Relaxed structures: P-6m2 InSe(0001) on Pnma YF3(101)

4 cells of InSe(0001) on 1 of YF3(101), with [10-10] along [010]; the film is strained by −2.0% and −4.3% in the plane and +2.2% along its normal. The learned potential PET-MAD placed the film on the substrate, for up to three pairs of terminations. DFT then relaxed up to 6 Å on each side of the interface, with the rest of the substrate held and the rest of the film rigid, and the same atoms of each slab alone.

The interface (72 F, 32 In, 32 Se and 24 Y atoms), relaxed in r2SCAN+rVV10:
160
Lattice="6.835 0 0 0 7.7075 0 0 0 69.12" pbc="T T F"
F 1.708 5.775 6.968
F 1.711 2.042 7.508
F 3.787 0.319 7.731
F 6.468 0.318 7.731
Y 1.709 4.046 8.305
Y 1.708 7.634 8.402
F 3.89 3.416 8.523
F 6.363 3.417 8.523
Y 5.126 1.412 9.077
F 0.333 5.754 9.086
F 3.086 5.755 9.085
Y 5.126 4.994 9.7
F 0.44 1.247 9.918
F 2.978 1.247 9.92
F 5.129 7.212 10.31
F 1.71 3.67 10.494
F 5.128 2.976 10.865
F 1.708 7.031 11.193
F 3.86 5.313 11.531
F 6.392 5.312 11.532
Y 1.708 1.484 11.793
F 3.862 0.91 12.341
F 6.391 0.91 12.341
Y 1.708 5.082 12.307
F 0.431 3.228 12.707
F 2.986 3.228 12.707
Y 5.126 6.762 12.778
Y 5.126 2.603 13.227
F 0.431 6.507 13.551
F 2.986 6.507 13.551
F 5.126 4.795 13.946
F 1.709 1.163 14.097
F 5.126 0.525 14.556
F 1.709 4.601 14.707
F 3.849 2.889 15.102
F 6.404 2.889 15.102
Y 1.709 6.794 15.425
Y 1.709 2.634 15.874
F 3.849 6.168 15.946
F 6.404 6.168 15.946
F 0.431 0.785 16.293
F 2.986 0.785 16.293
Y 5.126 4.319 16.365
Y 5.126 0.159 16.814
F 0.431 4.064 17.137
F 2.986 4.064 17.137
F 5.126 2.352 17.532
F 1.709 6.427 17.683
F 5.126 5.79 18.142
F 1.709 2.158 18.293
F 3.849 0.446 18.688
F 6.404 0.446 18.688
Y 1.709 4.35 19.012
Y 1.709 0.191 19.461
F 3.849 3.725 19.532
F 6.404 3.725 19.532
F 0.431 6.049 19.88
F 2.986 6.049 19.88
Y 5.126 1.875 19.951
Y 5.126 5.423 20.4
F 0.431 1.62 20.724
F 2.986 1.62 20.724
F 5.126 7.616 21.118
F 1.709 3.984 21.27
F 5.126 3.346 21.729
F 1.709 7.422 21.88
F 3.849 5.71 22.274
F 6.404 5.71 22.274
Y 1.709 1.907 22.598
Y 1.708 5.445 23.048
F 3.847 1.3 23.141
F 6.405 1.299 23.14
F 0.442 3.605 23.468
F 2.975 3.605 23.468
Y 5.125 7.139 23.521
Y 5.126 3.019 24.016
F 0.443 6.909 24.279
F 2.969 6.912 24.272
F 5.127 5.189 24.669
F 1.707 1.539 24.956
F 5.128 0.839 25.333
F 1.707 5.01 25.499
F 3.838 3.247 25.864
F 6.413 3.248 25.866
Y 1.709 7.241 26.11
Y 1.708 3.105 26.747
F 3.744 6.505 26.681
F 6.514 6.5 26.705
F 0.47 1.119 27.301
F 2.945 1.117 27.299
Y 5.124 4.605 27.303
Y 5.125 0.485 27.525
F 0.359 4.238 28.043
F 3.054 4.251 28.036
F 5.115 2.53 28.189
F 5.097 6.372 28.732
Se 1.871 2.512 30.784
Se 1.853 6.377 30.754
Se 5.285 0.636 30.904
Se 5.271 4.411 30.883
In 0.726 4.446 32.126
In 4.097 6.365 32.125
In 0.758 0.588 32.155
In 4.079 2.536 32.201
In 0.697 0.592 34.932
In 0.7 4.448 34.918
In 4.106 6.375 34.916
In 4.104 2.519 34.952
Se 5.27 0.593 36.264
Se 1.852 2.52 36.264
Se 5.27 4.447 36.264
Se 1.852 6.374 36.264
Se 0.705 0.606 39.44
Se 4.122 2.533 39.44
Se 0.705 4.46 39.44
Se 4.122 6.386 39.44
In 2.962 0.605 40.773
In 6.379 2.532 40.773
In 2.962 4.459 40.773
In 6.379 6.386 40.773
In 2.959 0.599 43.553
In 6.376 2.526 43.553
In 2.959 4.453 43.553
In 6.376 6.38 43.553
Se 0.701 0.6 44.888
Se 4.119 2.527 44.888
Se 0.701 4.454 44.888
Se 4.119 6.38 44.888
Se 5.26 0.595 48.07
Se 1.843 2.522 48.07
Se 5.26 4.449 48.07
Se 1.843 6.376 48.07
In 0.683 0.595 49.405
In 4.1 2.522 49.405
In 0.683 4.449 49.405
In 4.1 6.375 49.405
In 0.691 0.592 52.186
In 4.109 2.519 52.186
In 0.691 4.446 52.186
In 4.109 6.373 52.186
Se 5.27 0.593 53.523
Se 1.852 2.52 53.523
Se 5.27 4.447 53.523
Se 1.852 6.374 53.523
Se 0.705 0.606 56.699
Se 4.122 2.533 56.699
Se 0.705 4.46 56.699
Se 4.122 6.386 56.699
In 2.962 0.605 58.032
In 6.379 2.532 58.032
In 2.962 4.459 58.032
In 6.379 6.386 58.032
In 2.974 0.601 60.813
In 6.391 2.528 60.813
In 2.974 4.455 60.813
In 6.391 6.382 60.813
Se 0.718 0.6 62.148
Se 4.135 2.527 62.148
Se 0.718 4.454 62.148
Se 4.135 6.381 62.148

The strained slab of P-6m2 InSe(0001) alone (32 In and 32 Se atoms), relaxed in r2SCAN+rVV10:
64
Lattice="6.835 0 0 0 7.7075 0 0 0 44.8" pbc="T T F"
Se 5.27 0.586 6.734
Se 1.852 2.513 6.734
Se 5.27 4.44 6.734
Se 1.852 6.367 6.734
In 0.691 0.586 8.07
In 4.108 2.513 8.07
In 0.691 4.44 8.07
In 4.108 6.367 8.07
In 0.679 0.59 10.851
In 4.097 2.516 10.851
In 0.679 4.443 10.851
In 4.097 6.37 10.851
Se 5.256 0.591 12.183
Se 1.839 2.517 12.183
Se 5.256 4.444 12.183
Se 1.839 6.371 12.183
Se 0.691 0.603 15.359
Se 4.109 2.53 15.359
Se 0.691 4.457 15.359
Se 4.109 6.384 15.359
In 2.949 0.603 16.692
In 6.366 2.53 16.692
In 2.949 4.456 16.692
In 6.366 6.383 16.692
In 2.945 0.597 19.471
In 6.363 2.524 19.471
In 2.945 4.45 19.471
In 6.363 6.377 19.471
Se 0.688 0.597 20.806
Se 4.105 2.524 20.806
Se 0.688 4.451 20.806
Se 4.105 6.378 20.806
Se 5.247 0.593 23.989
Se 1.829 2.519 23.989
Se 5.247 4.446 23.989
Se 1.829 6.373 23.989
In 0.669 0.592 25.323
In 4.087 2.519 25.323
In 0.669 4.446 25.323
In 4.087 6.373 25.323
In 0.678 0.59 28.104
In 4.095 2.517 28.104
In 0.678 4.443 28.104
In 4.095 6.37 28.104
Se 5.256 0.591 29.441
Se 1.839 2.517 29.441
Se 5.256 4.444 29.441
Se 1.839 6.371 29.441
Se 0.691 0.603 32.617
Se 4.109 2.53 32.617
Se 0.691 4.457 32.617
Se 4.109 6.384 32.617
In 2.949 0.603 33.951
In 6.366 2.53 33.951
In 2.949 4.456 33.951
In 6.366 6.383 33.951
In 2.96 0.599 36.731
In 6.378 2.525 36.731
In 2.96 4.452 36.731
In 6.378 6.379 36.731
Se 0.704 0.597 38.066
Se 4.122 2.524 38.066
Se 0.704 4.451 38.066
Se 4.122 6.378 38.066
